Relaxed structures: Rh2WO6

Films of Rh2WO6 with (001) faces were cut to different thicknesses. Each has the bulk's composition, and bare surfaces. The in-plane lattice was held at the bulk's, and all atoms relaxed.

Rh2WO6 (P42/mnm), relaxed in r2SCAN+SOC:
{"group": "P4_2/mnm", "cell": {"a": 4.618, "c": 9.1}, "sites": [["O", "4f", 0.2002, 0.7998, 0.5], ["O", "8j", 0.1957, 0.8043, 0.156], ["Rh", "4e", 0, 0, 0.3319], ["W", "2a", 0, 0, 0]]}

The (001) surface of Rh2WO6 (P42/mnm), 4.5 Å film, relaxed in r2SCAN:
9
Lattice="4.6204 0 0 0 4.6204 0 0 0 16.0483" pbc="T T F"
O 3.704 0.916 6.649
Rh 2.31 2.31 6.596
O 0.916 3.704 6.649
W 0 0 8.024
O 1.409 1.409 8.024
O 3.211 3.211 8.024
O 3.704 0.916 9.399
O 0.916 3.704 9.399
Rh 2.31 2.31 9.453

The (001) surface of Rh2WO6 (P42/mnm), 4.5 Å film, relaxed in PBEsol:
9
Lattice="4.6177 0 0 0 4.6177 0 0 0 16.0483" pbc="T T F"
O 3.685 0.933 6.647
Rh 2.309 2.309 6.601
O 0.933 3.685 6.647
W 0 0 8.024
O 1.389 1.389 8.024
O 3.228 3.228 8.024
O 3.685 0.933 9.402
Rh 2.309 2.309 9.447
O 0.933 3.685 9.402

The (001) surface of Rh2WO6 (P42/mnm), 4.5 Å film, relaxed in r2SCAN+SOC:
9
Lattice="4.6184 0 0 0 4.6184 0 0 0 16.0483" pbc="T T F"
O 3.703 0.916 6.649
Rh 2.309 2.309 6.594
O 0.916 3.703 6.649
W 0 0 8.024
O 1.407 1.407 8.024
O 3.211 3.211 8.024
O 3.703 0.916 9.399
O 0.916 3.703 9.399
Rh 2.309 2.309 9.454

The (001) surface of Rh2WO6 (P42/mnm), 9.0 Å film, relaxed in r2SCAN:
18
Lattice="4.6204 0 0 0 4.6204 0 0 0 20.5374" pbc="T T F"
O 3.682 0.938 6.604
Rh 2.31 2.31 6.585
O 0.938 3.682 6.604
W 0 0 7.831
O 1.382 1.382 8.019
O 3.238 3.238 8.019
O 3.741 0.879 9.427
O 0.879 3.741 9.427
Rh 2.31 2.31 9.56
Rh 0 0 10.978
O 1.431 1.431 11.11
O 3.189 3.189 11.11
O 3.692 0.928 12.519
O 0.928 3.692 12.519
W 2.31 2.31 12.707
O 1.372 1.372 13.934
O 3.248 3.248 13.934
Rh 0 0 13.953

The (001) surface of Rh2WO6 (P42/mnm), 9.0 Å film, relaxed in PBEsol:
18
Lattice="4.6177 0 0 0 4.6177 0 0 0 20.5374" pbc="T T F"
O 3.664 0.953 6.627
Rh 2.309 2.309 6.603
O 0.953 3.664 6.627
W 0 0 7.833
O 1.374 1.374 8.056
O 3.243 3.243 8.056
O 3.73 0.888 9.449
O 0.888 3.73 9.449
Rh 2.309 2.309 9.565
Rh 0 0 10.972
O 1.421 1.421 11.088
O 3.197 3.197 11.088
O 3.683 0.934 12.482
O 0.934 3.683 12.482
W 2.309 2.309 12.704
Rh 0 0 13.934
O 1.355 1.355 13.911
O 3.262 3.262 13.911

The (001) surface of Rh2WO6 (P42/mnm), 9.0 Å film, relaxed in r2SCAN+SOC:
18
Lattice="4.6184 0 0 0 4.6184 0 0 0 20.5374" pbc="T T F"
O 3.681 0.937 6.602
Rh 2.309 2.309 6.583
O 0.937 3.681 6.602
W 0 0 7.83
O 1.381 1.381 8.018
O 3.237 3.237 8.018
O 3.74 0.878 9.427
O 0.878 3.74 9.427
Rh 2.309 2.309 9.559
Rh 0 0 10.978
O 1.431 1.431 11.11
O 3.187 3.187 11.11
O 3.69 0.928 12.519
O 0.928 3.69 12.519
W 2.309 2.309 12.707
O 1.372 1.372 13.935
O 3.246 3.246 13.935
Rh 0 0 13.954

The (001) surface of Rh2WO6 (P42/mnm), 13.5 Å film, relaxed in r2SCAN:
27
Lattice="4.6204 0 0 0 4.6204 0 0 0 25.0264" pbc="T T F"
O 3.683 0.938 6.586
Rh 2.31 2.31 6.554
O 0.938 3.683 6.586
W 0 0 7.818
O 1.386 1.386 7.993
O 3.235 3.235 7.993
O 3.742 0.879 9.406
O 0.879 3.742 9.406
Rh 2.31 2.31 9.517
Rh 0 0 10.974
O 1.402 1.402 11.094
O 3.218 3.218 11.094
O 3.688 0.932 12.513
W 2.31 2.31 12.513
O 0.932 3.688 12.513
O 1.402 1.402 13.933
O 3.218 3.218 13.933
Rh 0 0 14.053
Rh 2.31 2.31 15.509
O 3.742 0.879 15.62
O 0.879 3.742 15.62
O 1.386 1.386 17.034
O 3.235 3.235 17.034
W 0 0 17.209
O 3.683 0.938 18.44
O 0.938 3.683 18.44
Rh 2.31 2.31 18.472

The (001) surface of Rh2WO6 (P42/mnm), 13.5 Å film, relaxed in PBEsol:
27
Lattice="4.6177 0 0 0 4.6177 0 0 0 25.0264" pbc="T T F"
O 3.666 0.952 6.637
Rh 2.309 2.309 6.601
O 0.952 3.666 6.637
W 0 0 7.848
O 1.38 1.38 8.057
O 3.238 3.238 8.057
O 3.73 0.887 9.453
O 0.887 3.73 9.453
Rh 2.309 2.309 9.56
Rh 0 0 10.987
O 1.386 1.386 11.106
O 3.231 3.231 11.106
O 3.689 0.929 12.513
W 2.309 2.309 12.513
O 0.929 3.689 12.513
O 1.386 1.386 13.921
O 3.231 3.231 13.921
Rh 0 0 14.04
Rh 2.309 2.309 15.467
O 3.73 0.887 15.574
O 0.887 3.73 15.574
O 1.38 1.38 16.97
O 3.238 3.238 16.97
W 0 0 17.178
O 3.666 0.952 18.389
Rh 2.309 2.309 18.426
O 0.952 3.666 18.389

The (001) surface of Rh2WO6 (P42/mnm), 13.5 Å film, relaxed in r2SCAN+SOC:
27
Lattice="4.6184 0 0 0 4.6184 0 0 0 25.0264" pbc="T T F"
O 3.682 0.937 6.583
Rh 2.309 2.309 6.55
O 0.937 3.682 6.583
W 0 0 7.815
O 1.384 1.384 7.99
O 3.234 3.234 7.99
O 3.741 0.878 9.404
O 0.878 3.741 9.404
Rh 2.309 2.309 9.514
Rh 0 0 10.973
O 1.403 1.403 11.093
O 3.215 3.215 11.093
O 3.687 0.932 12.513
W 2.309 2.309 12.513
O 0.932 3.687 12.513
O 1.403 1.403 13.934
O 3.215 3.215 13.934
Rh 0 0 14.053
Rh 2.309 2.309 15.512
O 3.741 0.878 15.623
O 0.878 3.741 15.623
O 1.384 1.384 17.036
O 3.234 3.234 17.036
W 0 0 17.211
O 3.682 0.937 18.444
O 0.937 3.682 18.444
Rh 2.309 2.309 18.476

The (001) surface of Rh2WO6 (P42/mnm), 18.0 Å film, relaxed in r2SCAN:
36
Lattice="4.6204 0 0 0 4.6204 0 0 0 29.5155" pbc="T T F"
Rh 2.31 2.31 6.526
O 3.683 0.938 6.557
O 0.938 3.683 6.557
W 0 0 7.788
O 1.386 1.386 7.964
O 3.235 3.235 7.964
O 3.742 0.878 9.377
O 0.878 3.742 9.377
Rh 2.31 2.31 9.49
Rh 0 0 10.943
O 1.406 1.406 11.069
O 3.214 3.214 11.069
O 3.692 0.928 12.488
W 2.31 2.31 12.498
O 0.928 3.692 12.488
O 1.401 1.401 13.907
O 3.219 3.219 13.907
Rh 0 0 14.012
Rh 2.31 2.31 15.504
O 3.712 0.909 15.609
O 0.909 3.712 15.609
W 0 0 17.017
O 1.382 1.382 17.027
O 3.238 3.238 17.027
O 3.716 0.904 18.447
O 0.904 3.716 18.447
Rh 2.31 2.31 18.572
Rh 0 0 20.025
O 1.432 1.432 20.139
O 3.189 3.189 20.139
O 3.696 0.925 21.551
O 0.925 3.696 21.551
W 2.31 2.31 21.727
Rh 0 0 22.989
O 1.373 1.373 22.958
O 3.248 3.248 22.958

The (001) surface of Rh2WO6 (P42/mnm), 18.0 Å film, relaxed in PBEsol:
36
Lattice="4.6177 0 0 0 4.6177 0 0 0 29.5155" pbc="T T F"
O 3.666 0.952 6.638
Rh 2.309 2.309 6.602
O 0.952 3.666 6.638
W 0 0 7.849
O 1.38 1.38 8.056
O 3.238 3.238 8.056
O 3.731 0.887 9.453
O 0.887 3.731 9.453
Rh 2.309 2.309 9.56
Rh 0 0 10.987
O 1.391 1.391 11.109
O 3.226 3.226 11.109
O 3.694 0.924 12.521
W 2.309 2.309 12.528
O 0.924 3.694 12.521
O 1.384 1.384 13.924
O 3.233 3.233 13.924
Rh 0 0 14.039
Rh 2.309 2.309 15.476
O 3.693 0.924 15.592
O 0.924 3.693 15.592
W 0 0 16.988
O 1.385 1.385 16.995
O 3.233 3.233 16.995
O 3.7 0.918 18.406
O 0.918 3.7 18.406
Rh 2.309 2.309 18.528
Rh 0 0 19.956
O 1.422 1.422 20.062
O 3.196 3.196 20.062
O 3.688 0.929 21.459
O 0.929 3.688 21.459
W 2.309 2.309 21.667
Rh 0 0 22.914
O 1.357 1.357 22.878
O 3.261 3.261 22.878

The (001) surface of Rh2WO6 (P42/mnm), 18.0 Å film, relaxed in r2SCAN+SOC:
36
Lattice="4.6184 0 0 0 4.6184 0 0 0 29.5155" pbc="T T F"
Rh 2.309 2.309 6.52
O 3.682 0.937 6.551
O 0.937 3.682 6.551
W 0 0 7.783
O 1.384 1.384 7.959
O 3.234 3.234 7.959
O 3.741 0.877 9.372
O 0.877 3.741 9.372
Rh 2.309 2.309 9.485
Rh 0 0 10.94
O 1.406 1.406 11.065
O 3.212 3.212 11.065
O 3.69 0.928 12.485
W 2.309 2.309 12.496
O 0.928 3.69 12.485
O 1.402 1.402 13.906
O 3.216 3.216 13.906
Rh 0 0 14.009
Rh 2.309 2.309 15.506
O 3.711 0.907 15.61
O 0.907 3.711 15.61
W 0 0 17.019
O 1.381 1.381 17.03
O 3.237 3.237 17.03
O 3.716 0.903 18.45
O 0.903 3.716 18.45
Rh 2.309 2.309 18.575
Rh 0 0 20.031
O 1.432 1.432 20.143
O 3.187 3.187 20.143
O 3.694 0.925 21.556
O 0.925 3.694 21.556
W 2.309 2.309 21.732
Rh 0 0 22.996
O 1.372 1.372 22.964
O 3.246 3.246 22.964
